Relaxed structures: Pa-3 PdSb2(100) on Fm-3m Cu(100)

2 cells of PdSb2(100) on 13 of Cu(100), with [01-1] along [015]; the film is strained by −0.9% and −0.9% in the plane and +1.0% along its normal. The learned potential PET-MAD placed the film on the substrate, for up to three pairs of terminations. DFT then relaxed up to 6 Å on each side of the interface, with the rest of the substrate held and the rest of the film rigid, and the same atoms of each slab alone.

The interface (91 Cu, 16 Pd and 32 Sb atoms), relaxed in r2SCAN+rVV10:
139
Lattice="-7.5718 -5.0479 0 5.0479 -7.5718 0 0 0 38.4" pbc="T T F"
Cu -2.524 -10.097 7.354
Cu 0 -10.097 7.354
Cu -5.048 -7.573 7.354
Cu -2.524 -7.573 7.354
Cu 0 -7.573 7.354
Cu 2.524 -7.573 7.354
Cu -5.048 -5.049 7.354
Cu -2.524 -5.049 7.354
Cu 0 -5.049 7.354
Cu 2.524 -5.049 7.354
Cu -2.524 -2.525 7.354
Cu 0 -2.525 7.354
Cu 0 -0.001 7.354
Cu -1.263 -11.359 9.072
Cu -3.787 -8.835 9.072
Cu -1.263 -8.835 9.072
Cu 1.261 -8.835 9.072
Cu -6.31 -6.311 9.072
Cu -3.787 -6.311 9.072
Cu -1.263 -6.311 9.072
Cu 1.261 -6.311 9.072
Cu 3.785 -6.311 9.072
Cu -3.787 -3.787 9.072
Cu -1.263 -3.787 9.072
Cu 1.261 -3.787 9.072
Cu -1.263 -1.263 9.072
Cu -2.523 -10.095 10.85
Cu 0.001 -10.095 10.85
Cu -5.047 -7.571 10.85
Cu -2.523 -7.571 10.85
Cu 0.001 -7.571 10.85
Cu 2.525 -7.571 10.85
Cu -7.571 -5.047 10.85
Cu -5.047 -5.047 10.85
Cu -2.523 -5.047 10.85
Cu 0.001 -5.047 10.85
Cu 2.525 -5.047 10.85
Cu -2.523 -2.523 10.85
Cu 0.001 -2.523 10.85
Cu -1.262 -11.358 12.604
Cu -3.786 -8.834 12.604
Cu -1.262 -8.834 12.604
Cu 1.262 -8.834 12.604
Cu -6.31 -6.31 12.604
Cu -3.786 -6.31 12.604
Cu -1.262 -6.31 12.604
Cu 1.262 -6.31 12.604
Cu 3.786 -6.31 12.604
Cu -3.786 -3.786 12.604
Cu -1.262 -3.786 12.604
Cu 1.262 -3.786 12.604
Cu -1.262 -1.262 12.604
Cu -2.534 -12.603 14.382
Cu -2.514 -10.096 14.353
Cu 0.019 -10.073 14.378
Cu -5.04 -7.593 14.376
Cu -2.514 -7.571 14.381
Cu -0.003 -7.566 14.418
Cu 2.504 -7.572 14.398
Cu -0.017 -5.063 14.376
Cu 2.503 -5.056 14.361
Cu -5.031 -5.026 14.358
Cu -2.511 -5.025 14.392
Cu -2.543 -2.524 14.384
Cu -0.02 -2.538 14.364
Cu -6.302 -6.309 16.033
Cu -1.201 -11.307 16.136
Cu -3.77 -8.893 16.118
Cu -3.76 -6.282 16.106
Cu 3.762 -6.263 16.118
Cu 1.202 -3.835 16.124
Cu -1.294 -1.286 16.123
Cu -1.272 -8.861 16.163
Cu 1.251 -8.819 16.22
Cu -1.279 -6.29 16.183
Cu 1.252 -6.289 16.214
Cu -3.793 -3.764 16.197
Cu -1.266 -3.764 16.199
Cu -5.071 -7.598 17.627
Cu -7.512 -5.034 17.627
Cu -2.606 -7.697 17.905
Cu -0.088 -7.539 17.913
Cu 2.611 -7.47 17.946
Cu -2.601 -4.989 17.94
Cu -2.524 -10.149 18.048
Cu -0.035 -10.144 18.05
Cu -5.06 -5.083 17.992
Cu -0.021 -4.979 18.017
Cu 2.521 -4.997 18.041
Cu -2.488 -2.522 17.978
Cu 0.032 -2.478 17.993
Sb 1.279 -8.629 19.82
Sb -1.574 -6.319 19.84
Sb 4.618 -7.763 19.984
Sb -5.166 -7.193 20.006
Pd -1.293 -8.923 20.342
Pd 2.523 -6.364 20.543
Pd -3.789 -5.058 20.55
Pd -0.028 -2.642 20.724
Sb -0.914 -11.368 21.298
Sb -3.729 -9.246 21.276
Sb 0.41 -5.114 21.411
Sb -2.499 -2.967 21.438
Sb -0.265 -8.272 22.92
Sb 3.218 -7.319 23.018
Sb -3.078 -6.077 22.994
Sb 1.046 -1.935 23.082
Pd -1.827 -12.021 23.81
Pd 1.928 -9.524 23.826
Pd -4.339 -8.291 23.808
Pd -0.576 -5.745 23.825
Sb -2.132 -9.506 24.633
Sb -4.361 -4.177 24.644
Sb 1.944 -5.425 24.652
Sb -0.906 -3.214 24.662
Sb 1.285 -8.574 26.244
Sb 4.75 -7.629 26.238
Sb -5.025 -7.312 26.244
Sb -1.56 -6.367 26.238
Pd -1.245 -8.871 27.066
Pd 2.534 -6.379 27.065
Pd -3.776 -5.117 27.065
Pd 0.017 -2.561 27.066
Sb -0.88 -11.377 27.916
Sb -3.736 -9.26 27.922
Sb 0.382 -5.067 27.916
Sb -2.474 -2.95 27.922
Sb -0.716 -8.178 29.619
Sb 2.759 -7.227 29.617
Sb -3.551 -5.965 29.617
Sb 0.546 -1.868 29.619
Pd -2.271 -11.926 30.088
Pd 1.499 -9.475 30.09
Pd -4.81 -8.213 30.09
Pd -1.009 -5.616 30.088
Sb -2.773 -9.538 31.093
Sb 1.38 -5.178 31.094
Sb -4.93 -3.916 31.094
Sb -1.511 -3.228 31.093

The strained slab of Pa-3 PdSb2(100) alone (16 Pd and 32 Sb atoms), relaxed in r2SCAN+rVV10:
48
Lattice="-7.5718 -5.0479 0 5.0479 -7.5718 0 0 0 25.6" pbc="T T F"
Sb 0.715 -8.296 7.22
Sb 4.127 -7.64 7.219
Sb -5.595 -7.034 7.22
Sb -2.183 -6.378 7.219
Pd -1.666 -8.768 8.169
Pd 2.111 -6.288 8.168
Pd -4.199 -5.026 8.168
Pd -0.404 -2.458 8.169
Sb -1.369 -11.323 8.651
Sb -4.204 -9.091 8.652
Sb -0.107 -5.013 8.651
Sb -2.942 -2.781 8.652
Sb -0.24 -8.225 10.336
Sb 3.218 -7.339 10.334
Sb -3.092 -6.077 10.335
Sb 1.022 -1.915 10.336
Pd -1.877 -12.012 11.182
Pd 1.902 -9.522 11.184
Pd -4.408 -8.26 11.184
Pd -0.615 -5.702 11.182
Sb -2.173 -9.496 11.985
Sb 1.923 -5.421 11.984
Sb -4.387 -4.159 11.984
Sb -0.911 -3.186 11.985
Sb 1.281 -8.56 13.601
Sb 4.747 -7.615 13.595
Sb -5.029 -7.298 13.601
Sb -1.563 -6.353 13.595
Pd -1.249 -8.857 14.423
Pd 2.531 -6.365 14.422
Pd -3.779 -5.103 14.422
Pd 0.013 -2.547 14.423
Sb -0.883 -11.363 15.273
Sb -3.739 -9.246 15.279
Sb 0.379 -5.053 15.273
Sb -2.477 -2.936 15.279
Sb -0.719 -8.164 16.976
Sb 2.756 -7.213 16.974
Sb -3.554 -5.951 16.974
Sb 0.543 -1.854 16.976
Pd -2.274 -11.912 17.445
Pd 1.496 -9.461 17.447
Pd -4.814 -8.199 17.447
Pd -1.012 -5.602 17.445
Sb -2.776 -9.524 18.45
Sb -1.514 -3.214 18.45
Sb 1.377 -5.164 18.451
Sb -4.933 -3.902 18.451
